Relaxed structures: Ti3MoRh2

In Ti3MoRh2, every Rh atom was replaced by Co, Ru, Pd or Ir. Each began in the structure of Ti3MoRh2, and the atoms and the lattice relaxed within its symmetry.

Ti3MoRh2 (P-3m1), relaxed in PBEsol (GPAW):
{"group": "P-3m1", "cell": {"a": 4.359, "c": 10.651}, "sites": [["Mo", "2d", "1/3", "2/3", 0.8295], ["Rh", "1a", 0, 0, 0], ["Rh", "1b", 0, 0, 0.5], ["Rh", "2d", "1/3", "2/3", 0.3391], ["Ti", "2c", 0, 0, 0.2467], ["Ti", "2d", "1/3", "2/3", 0.0831], ["Ti", "2d", "1/3", "2/3", 0.5873]]}

Ti3MoCo2 (P-3m1), spin-polarized, relaxed in PBEsol (GPAW):
{"group": "P-3m1", "cell": {"a": 4.24, "c": 10.359}, "sites": [["Co", "1a", 0, 0, 0], ["Co", "1b", 0, 0, 0.5], ["Co", "2d", "1/3", "2/3", 0.3423], ["Mo", "2d", "1/3", "2/3", 0.828], ["Ti", "2c", 0, 0, 0.2535], ["Ti", "2d", "1/3", "2/3", 0.0839], ["Ti", "2d", "1/3", "2/3", 0.5801]]}

Ti3MoCo2 (P-3m1), held on the lattice of Ti3MoRh2, spin-polarized, relaxed in PBEsol (GPAW):
{"group": "P-3m1", "cell": {"a": 4.359, "c": 10.651}, "sites": [["Co", "1a", 0, 0, 0], ["Co", "1b", 0, 0, 0.5], ["Co", "2d", "1/3", "2/3", 0.3422], ["Mo", "2d", "1/3", "2/3", 0.8278], ["Ti", "2c", 0, 0, 0.2532], ["Ti", "2d", "1/3", "2/3", 0.0839], ["Ti", "2d", "1/3", "2/3", 0.5804]]}
